Relaxed surfaces of ScTi2Co3 (P4/mmm)

Miller indices refer to the conventional cell with roughly a = 3.0 Å, c = 9.2 Å. A slab's termination, or an adsorbate's site, needn't be the most stable one. Unless it was free, the lattice is the bulk crystal's, which may come from another functional.

A (110) slab (15 Co, 5 Sc and 10 Ti atoms, net moment 5.6 μB), relaxed in r2SCAN:
30
Lattice="4.2778 0 0 0 9.2165 0 0 0 23.4557" pbc="T T F"
Sc 2.139 0 7.208
Ti 2.139 3.112 7.492
Ti 2.139 6.105 7.492
Co 0 1.762 7.62
Co 0 7.455 7.62
Co 0 4.608 7.713
Sc 0 0 9.521
Co 2.139 1.71 9.568
Ti 0 3.097 9.606
Co 2.139 4.608 9.622
Ti 0 6.12 9.606
Co 2.139 7.507 9.568
Sc 2.139 0 11.728
Co 0 1.704 11.728
Ti 2.139 3.091 11.728
Co 0 4.608 11.728
Ti 2.139 6.125 11.728
Co 0 7.513 11.728
Co 2.139 4.608 13.834
Sc 0 0 13.935
Co 2.139 1.71 13.888
Ti 0 3.097 13.85
Ti 0 6.12 13.85
Co 2.139 7.507 13.888
Co 0 4.608 15.742
Co 0 1.762 15.836
Co 0 7.455 15.836
Ti 2.139 3.112 15.963
Ti 2.139 6.105 15.963
Sc 2.139 0 16.248

A (110) slab with OH added as an adsorbate (30 Co, 1 H, 1 O, 10 Sc and 20 Ti atoms, net moment 12.6 μB), relaxed in r2SCAN with the first 36 atoms held:
62
Lattice="8.5557 0 0 0 9.2165 0 0 0 23.4557" pbc="T T F"
Sc 2.139 0 5.958
Sc 6.417 0 5.958
Ti 2.139 3.112 6.242
Ti 6.417 3.112 6.242
Ti 2.139 6.105 6.242
Ti 6.417 6.105 6.242
Co 0 1.762 6.37
Co 4.278 1.762 6.37
Co 0 7.455 6.37
Co 4.278 7.455 6.37
Co 0 4.608 6.463
Co 4.278 4.608 6.463
Sc 0 0 8.271
Sc 4.278 0 8.271
Co 2.139 1.71 8.318
Co 6.417 1.71 8.318
Co 2.139 7.507 8.318
Co 6.417 7.507 8.318
Ti 0 3.097 8.356
Ti 4.278 3.097 8.356
Co 2.139 4.608 8.372
Co 6.417 4.608 8.372
Ti 0 6.12 8.356
Ti 4.278 6.12 8.356
Sc 2.139 0 10.478
Sc 6.417 0 10.478
Co 0 1.704 10.478
Co 4.278 1.704 10.478
Ti 2.139 3.091 10.478
Ti 6.417 3.091 10.478
Co 0 4.608 10.478
Co 4.278 4.608 10.478
Ti 2.139 6.125 10.478
Ti 6.417 6.125 10.478
Co 0 7.513 10.478
Co 4.278 7.513 10.478
Co 6.431 1.709 12.645
Ti 0.005 3.099 12.599
Ti 4.28 3.102 12.602
Co 2.143 4.608 12.576
Co 6.421 4.611 12.585
Ti 0.004 6.12 12.597
Ti 4.278 6.119 12.603
Co 2.139 7.501 12.638
Co 6.418 7.502 12.637
Sc 0.002 0.001 12.683
Co 2.14 1.728 12.671
Sc 4.272 9.214 12.688
Co 0.029 4.608 14.477
Co 4.251 4.598 14.497
Co 4.384 1.76 14.583
Co 8.512 1.751 14.638
Co 4.288 7.449 14.595
Co 8.55 7.45 14.585
Ti 6.431 3.1 14.712
Ti 2.128 3.158 14.743
Ti 2.142 6.102 14.719
Ti 6.42 6.098 14.715
Sc 2.123 9.174 15.013
Sc 6.422 9.209 14.988
O 1.561 1.713 16.081
H 1.238 1.907 16.966

A (110) slab with OH added as an adsorbate (30 Co, 1 H, 1 O, 10 Sc and 20 Ti atoms, net moment 12.9 μB), relaxed in r2SCAN with the first 36 atoms held:
62
Lattice="8.5557 0 0 0 9.2165 0 0 0 23.4557" pbc="T T F"
Sc 2.139 0 5.958
Sc 6.417 0 5.958
Ti 2.139 3.112 6.242
Ti 6.417 3.112 6.242
Ti 2.139 6.105 6.242
Ti 6.417 6.105 6.242
Co 0 1.762 6.37
Co 4.278 1.762 6.37
Co 0 7.455 6.37
Co 4.278 7.455 6.37
Co 0 4.608 6.463
Co 4.278 4.608 6.463
Sc 0 0 8.271
Sc 4.278 0 8.271
Co 2.139 1.71 8.318
Co 6.417 1.71 8.318
Co 2.139 7.507 8.318
Co 6.417 7.507 8.318
Ti 0 3.097 8.356
Ti 4.278 3.097 8.356
Co 2.139 4.608 8.372
Co 6.417 4.608 8.372
Ti 0 6.12 8.356
Ti 4.278 6.12 8.356
Sc 2.139 0 10.478
Sc 6.417 0 10.478
Co 0 1.704 10.478
Co 4.278 1.704 10.478
Ti 2.139 3.091 10.478
Ti 6.417 3.091 10.478
Co 0 4.608 10.478
Co 4.278 4.608 10.478
Ti 2.139 6.125 10.478
Ti 6.417 6.125 10.478
Co 0 7.513 10.478
Co 4.278 7.513 10.478
Co 6.417 1.712 12.631
Ti 0.004 3.101 12.601
Ti 4.273 3.101 12.601
Co 2.139 4.612 12.572
Co 6.417 4.612 12.583
Ti 0.001 6.119 12.6
Ti 4.277 6.119 12.6
Co 2.139 7.5 12.634
Co 6.417 7.502 12.636
Co 2.139 1.727 12.681
Sc 0.002 9.215 12.686
Sc 4.276 9.215 12.686
Co 0.031 4.603 14.489
Co 4.247 4.603 14.489
Co 4.354 1.756 14.612
Co 8.479 1.756 14.612
Co 4.287 7.451 14.591
Co 8.546 7.451 14.591
Ti 6.417 3.103 14.704
Ti 2.139 6.106 14.716
Ti 6.417 6.099 14.715
Ti 2.139 3.165 14.752
Sc 2.139 9.171 15.015
Sc 6.417 9.206 14.993
O 2.139 1.722 16.168
H 2.139 1.908 17.112

A (110) slab with OH added as an adsorbate (30 Co, 1 H, 1 O, 10 Sc and 20 Ti atoms, net moment 13.6 μB), relaxed in r2SCAN with the first 36 atoms held:
62
Lattice="8.5557 0 0 0 9.2165 0 0 0 23.4557" pbc="T T F"
Sc 2.139 0 5.958
Sc 6.417 0 5.958
Ti 2.139 3.112 6.242
Ti 6.417 3.112 6.242
Ti 2.139 6.105 6.242
Ti 6.417 6.105 6.242
Co 0 1.762 6.37
Co 4.278 1.762 6.37
Co 0 7.455 6.37
Co 4.278 7.455 6.37
Co 0 4.608 6.463
Co 4.278 4.608 6.463
Sc 0 0 8.271
Sc 4.278 0 8.271
Co 2.139 1.71 8.318
Co 6.417 1.71 8.318
Co 2.139 7.507 8.318
Co 6.417 7.507 8.318
Ti 0 3.097 8.356
Ti 4.278 3.097 8.356
Co 2.139 4.608 8.372
Co 6.417 4.608 8.372
Ti 0 6.12 8.356
Ti 4.278 6.12 8.356
Sc 2.139 0 10.478
Sc 6.417 0 10.478
Co 0 1.704 10.478
Co 4.278 1.704 10.478
Ti 2.139 3.091 10.478
Ti 6.417 3.091 10.478
Co 0 4.608 10.478
Co 4.278 4.608 10.478
Ti 2.139 6.125 10.478
Ti 6.417 6.125 10.478
Co 0 7.513 10.478
Co 4.278 7.513 10.478
Co 2.139 1.704 12.621
Co 6.417 1.706 12.639
Ti 0.01 3.093 12.604
Ti 4.268 3.093 12.604
Co 2.139 4.608 12.623
Co 6.417 4.608 12.571
Ti 0.01 6.123 12.604
Ti 4.268 6.123 12.604
Co 2.139 7.513 12.621
Co 6.417 7.51 12.639
Sc 0.01 0 12.678
Sc 4.268 0 12.678
Co 4.38 4.608 14.542
Co 8.454 4.608 14.542
Co 0.034 1.752 14.588
Co 4.244 1.752 14.588
Co 0.034 7.465 14.588
Co 4.244 7.465 14.588
Ti 6.417 3.128 14.685
Ti 6.417 6.089 14.685
Ti 2.139 3.045 14.761
Ti 2.139 6.171 14.761
Sc 6.417 0 14.947
Sc 2.139 0 15.001
O 2.139 4.608 16.041
H 2.139 4.607 17.002
